Relaxed surfaces of MgZn3Te4 (I-42m)

Miller indices refer to the conventional cell with roughly a = 6.2 Å, c = 12.3 Å. A slab's termination, or an adsorbate's site, needn't be the most stable one. Unless it was free, the lattice is the bulk crystal's, which may come from another functional.

A (103) slab (6 Mg, 24 Te and 18 Zn atoms), relaxed in r2SCAN+rVV10 with the first 18 atoms held:
48
Lattice="11.552 0 0 3.3073 11.9116 0 0 0 24.5806" pbc="T T F"
Zn 9.06 3.899 10.58
Zn 10.714 9.855 10.58
Te 11.479 4.891 11.001
Te 13.133 10.847 11.001
Mg 1.63 2.755 11.435
Mg 3.284 8.711 11.435
Te 4.191 3.707 11.87
Te 5.845 9.663 11.87
Zn 5.753 1.61 12.29
Zn 7.406 7.566 12.29
Te 8.233 2.466 12.647
Te 9.887 8.422 12.647
Zn 9.875 0.466 13.145
Zn 11.529 6.421 13.145
Te 0.761 1.333 13.643
Te 2.415 7.289 13.643
Zn 4.099 5.277 14
Zn 5.753 11.233 14
Te 6.563 9.573 7.305
Te 4.939 3.75 7.4
Zn 3.083 2.354 8.145
Te 9.226 2.652 8.217
Te 10.936 8.517 8.331
Mg 8.275 7.899 8.422
Mg 6.632 1.886 8.512
Te 3.345 7.221 9.105
Zn 10.447 0.762 9.313
Te 1.535 0.868 9.364
Zn 12.417 6.743 9.42
Zn 6.653 10.659 9.551
Zn 4.839 5.203 9.744
Te 7.375 5.928 10.192
Te 8.998 11.892 10.215
Te 4.932 0.252 14.397
Te 6.513 6.296 14.425
Mg 8.365 4.245 14.866
Zn 1.044 3.448 15.139
Mg 9.707 9.794 15.068
Te 12.395 10.798 15.149
Zn 2.994 9.185 15.255
Te 10.85 5.27 15.421
Zn 5.063 2.294 15.95
Zn 6.891 8.268 16.143
Te 3.29 4.093 16.223
Te 5.054 10.107 16.305
Zn 8.338 0.884 16.393
Te 7.281 2.934 17.188
Te 9.03 8.624 17.347

A (102) slab with O added as an adsorbate (4 Mg, 1 O, 16 Te and 12 Zn atoms), relaxed in r2SCAN+rVV10 with the first 16 atoms held:
33
Lattice="6.1811 0 0 0 17.4518 0 0 0 21.0113" pbc="T T F"
Te 1.738 8.717 5.667
Te 1.454 4.46 5.784
Te 1.547 13.041 5.831
Te 1.515 17.294 5.78
Mg 2.742 2.166 6.522
Zn 2.784 6.532 6.564
Zn 2.781 10.899 6.56
Zn 2.768 15.186 6.596
Mg 0.168 8.702 7.937
Zn 0.137 13.067 8.034
Zn 0.16 17.396 8.008
Zn 0.181 4.338 8.064
Te 4.727 10.945 8.247
Te 4.795 15.24 8.21
Te 4.851 2.141 8.265
Te 4.735 6.45 8.263
Te 1.624 0.085 10.242
Te 1.751 4.36 10.241
Te 1.807 8.644 10.214
Te 1.556 13.007 10.329
Zn 3.27 2.182 10.443
Zn 3.307 6.508 10.489
Zn 3.208 10.89 10.492
Mg 3.199 15.266 10.551
Zn 5.844 0.119 11.918
Zn 5.73 13.313 11.928
Mg 5.857 4.355 12.014
Zn 6.145 8.446 11.999
O 6.067 10.165 12.677
Te 4.494 2.136 12.75
Te 4.571 6.622 12.773
Te 4.464 11.236 12.77
Te 4.725 15.462 12.846

A (102) slab with S added as an adsorbate (4 Mg, 1 S, 16 Te and 12 Zn atoms), relaxed in r2SCAN+rVV10 with the first 16 atoms held:
33
Lattice="6.1811 0 0 0 17.4518 0 0 0 21.0113" pbc="T T F"
Te 1.738 8.717 5.667
Te 1.454 4.46 5.784
Te 1.547 13.041 5.831
Te 1.515 17.294 5.78
Mg 2.742 2.166 6.522
Zn 2.784 6.532 6.564
Zn 2.781 10.899 6.56
Zn 2.768 15.186 6.596
Mg 0.168 8.702 7.937
Zn 0.137 13.067 8.034
Zn 0.16 17.396 8.008
Zn 0.181 4.338 8.064
Te 4.727 10.945 8.247
Te 4.795 15.24 8.21
Te 4.851 2.141 8.265
Te 4.735 6.45 8.263
Te 1.647 0.018 10.238
Te 1.655 4.308 10.268
Te 1.772 8.714 10.259
Te 1.644 12.971 10.269
Zn 3.182 6.483 10.42
Zn 3.264 2.15 10.461
Zn 3.281 10.886 10.47
Mg 3.259 15.226 10.577
Zn 5.88 17.378 11.94
Zn 5.879 13.02 11.955
Mg 5.772 4.352 12.135
Zn 0.007 8.863 12.131
S 3.883 5.892 12.538
Te 4.541 1.969 12.728
Te 4.665 10.857 12.687
Te 4.833 15.188 12.843
Te 5.9 6.785 13.665

A (102) slab with S added as an adsorbate (4 Mg, 1 S, 16 Te and 12 Zn atoms), relaxed in r2SCAN+rVV10 with the first 16 atoms held:
33
Lattice="6.1811 0 0 0 17.4518 0 0 0 21.0113" pbc="T T F"
Te 1.738 8.717 5.667
Te 1.454 4.46 5.784
Te 1.547 13.041 5.831
Te 1.515 17.294 5.78
Mg 2.742 2.166 6.522
Zn 2.784 6.532 6.564
Zn 2.781 10.899 6.56
Zn 2.768 15.186 6.596
Mg 0.168 8.702 7.937
Zn 0.137 13.067 8.034
Zn 0.16 17.396 8.008
Zn 0.181 4.338 8.064
Te 4.727 10.945 8.247
Te 4.795 15.24 8.21
Te 4.851 2.141 8.265
Te 4.735 6.45 8.263
Te 1.678 0.015 10.246
Te 1.728 8.648 10.229
Te 1.773 4.36 10.269
Te 1.54 12.98 10.28
Zn 3.16 10.855 10.36
Zn 3.277 2.145 10.459
Zn 3.311 6.539 10.508
Mg 3.283 15.183 10.619
Mg 5.847 4.406 12.029
Zn 5.922 17.426 11.969
Zn 0.012 8.782 12.157
Zn 5.9 12.931 12.152
Te 4.588 2.072 12.718
Te 4.655 6.791 12.743
Te 3.811 11.294 12.843
Te 4.893 15.238 12.876
S 6.177 10.752 13.325
